Relaxed point defects in ScHf2N2 (Immm)

Each is one defect in a periodic cell, named by the atoms that it adds and removes. Nearby atoms may have rearranged, and its site needn't be the most stable one. Unless it was free, the lattice is the bulk crystal's, which may come from another functional.

As in place of one Sc atom (AsHf20N20Sc9), relaxed in r2SCAN:
50
Lattice="-3.2463 8.8859 0 -4.8695 -6.6644 -4.8682 -8.1159 -2.2215 4.8682" pbc="T T T"
N -6.485 -2.252 -3.207
Hf -9.739 -0.014 -3.148
Hf -6.486 -0.008 -3.149
N -9.813 2.145 -3.063
N -6.411 2.151 -3.064
Hf -6.52 -4.481 -3.041
Hf -6.46 4.41 -3.038
Hf -8.113 2.185 -1.756
Hf -8.176 -6.692 -1.689
Hf -11.351 -2.25 -1.745
Hf -8.118 -2.247 -1.729
Hf -4.868 -2.245 -1.724
N -8.105 -0.012 -1.662
Hf -4.798 2.19 -1.697
N -11.379 -4.467 -1.633
N -8.153 -4.472 -1.557
N -11.363 -0.023 -1.625
N -4.861 -0.034 -1.638
N -8.111 4.403 -1.588
N -4.82 4.404 -1.565
As -12.981 -7.19 -0.003
Sc -12.991 -4.488 -0.006
Sc -9.76 -4.508 0.005
Sc -13.038 0.019 -0.004
Sc -9.757 -0.028 -0.019
Sc -6.463 -0.034 -0.017
Sc -3.182 0.006 -0.003
Sc -9.744 4.404 0.018
Sc -6.461 4.414 0.027
Sc -3.227 4.404 0.02
N -11.364 -4.472 1.646
N -11.413 -0.033 1.564
N -8.113 -0.035 1.578
N -4.809 -0.044 1.563
N -8.119 4.406 1.631
N -4.85 4.408 1.65
Hf -11.418 -2.251 1.682
Hf -8.104 2.201 1.719
Hf -4.856 2.188 1.749
N -11.36 4.435 1.689
Hf -8.046 6.63 1.689
Hf -8.113 -2.259 1.753
Hf -11.365 2.201 1.766
N -6.408 -2.298 3.049
Hf -9.761 -0.033 3.034
Hf -6.462 -0.03 3.037
N -9.82 -2.301 3.051
Hf -9.744 -4.452 3.166
N -9.709 2.197 3.225
Hf -9.719 4.433 3.153

As in place of one Hf atom (AsHf19N20Sc10), relaxed in r2SCAN:
50
Lattice="-3.2463 8.8859 0 -4.8695 -6.6644 -4.8682 -8.1159 -2.2215 4.8682" pbc="T T T"
Sc -8.136 2.203 -4.85
N -6.385 2.226 -3.401
N -6.628 -6.661 -3.307
N -6.538 -2.216 -3.274
Hf -6.489 -4.5 -3.133
Hf -9.72 0.06 -3.118
Hf -6.566 0.07 -3.107
Hf -6.561 4.381 -3.11
Hf -8.159 -6.661 -1.811
Hf -8.164 -2.296 -1.803
Hf -11.391 -2.206 -1.754
Hf -4.895 -2.17 -1.809
Hf -4.867 2.232 -1.809
N -8.102 -4.498 -1.665
N -4.932 -4.284 -1.707
N -8.175 -0.172 -1.685
N -11.332 0.02 -1.656
N -4.901 0.017 -1.697
N -4.902 4.474 -1.688
N -11.385 -4.452 -1.645
As -6.943 2.227 -0.341
Sc -12.952 0.006 -0.062
Sc -3.301 -0.034 -0.08
Sc -13.03 -4.418 -0.008
Sc -9.762 -4.446 -0.034
Sc -6.516 -0.187 0.005
Sc -9.695 0.036 -0.025
Sc -9.714 4.417 -0.017
Sc -3.285 4.459 -0.022
Sc -6.501 4.64 0
N -11.395 -4.462 1.577
N -8.126 -4.454 1.584
N -11.342 -0.002 1.555
N -4.905 -0.002 1.603
N -8.137 4.477 1.628
N -4.901 4.468 1.597
Hf -8.144 -2.253 1.733
Hf -11.353 -2.218 1.682
N -8.142 -0.041 1.652
Hf -11.344 2.226 1.702
Hf -4.968 2.22 1.669
Hf -8.156 6.668 1.747
Hf -8.175 2.228 1.807
Hf -9.759 -4.429 3.067
Hf -9.77 -0.016 3.115
Hf -6.528 -0.019 3.138
Hf -9.761 4.456 3.121
N -9.758 -2.217 3.241
N -6.516 -2.224 3.249
N -9.817 2.22 3.278

As in place of one N atom (AsHf20N19Sc10), relaxed in r2SCAN:
50
Lattice="-3.2463 8.8859 0 -4.8695 -6.6644 -4.8682 -8.1159 -2.2215 4.8682" pbc="T T T"
As -6.487 2.221 -3.423
N -6.516 -6.677 -3.251
N -6.492 -2.303 -3.228
Hf -9.717 -0.012 -3.154
Hf -6.49 -4.458 -3.106
Hf -3.24 -4.253 -3.045
Hf -6.494 -0.189 -3.038
Hf -8.114 -6.659 -1.753
Hf -11.346 -2.231 -1.764
Hf -8.13 -2.255 -1.709
Hf -4.87 -2.226 -1.686
N -11.299 -0.006 -1.682
N -8.121 -4.458 -1.608
N -11.36 -4.444 -1.627
N -8.131 -0.021 -1.598
N -4.848 0.003 -1.594
Hf -8.233 2.221 -1.63
Hf -4.744 2.241 -1.631
N -8.135 4.444 -1.585
N -4.835 4.469 -1.597
Sc -12.758 0.013 -0.129
Sc -0.215 0.013 -0.126
Sc -12.984 -4.447 0.013
Sc -9.737 -4.427 0.006
Sc -9.719 0.002 0.002
Sc -6.49 0.004 0.014
Sc -3.257 0.009 0.01
Sc -9.747 4.431 0.017
Sc -6.482 4.448 0.011
Sc -3.228 4.427 0.012
N -11.368 -4.358 1.618
N -11.328 0.023 1.616
N -8.094 0.006 1.631
N -4.883 0 1.631
N -8.117 4.443 1.639
N -4.855 4.436 1.626
N -11.345 4.454 1.634
Hf -11.379 -2.201 1.726
Hf -8.121 -2.215 1.724
Hf -8.093 6.661 1.72
Hf -11.348 2.241 1.75
Hf -8.112 2.229 1.76
Hf -4.867 2.22 1.758
Hf -9.726 -4.42 3.124
Hf -9.732 0.023 3.113
Hf -6.487 -0.005 3.143
N -9.792 -2.199 3.187
N -6.486 -2.216 3.158
Hf -9.729 4.459 3.151
N -9.723 2.236 3.256
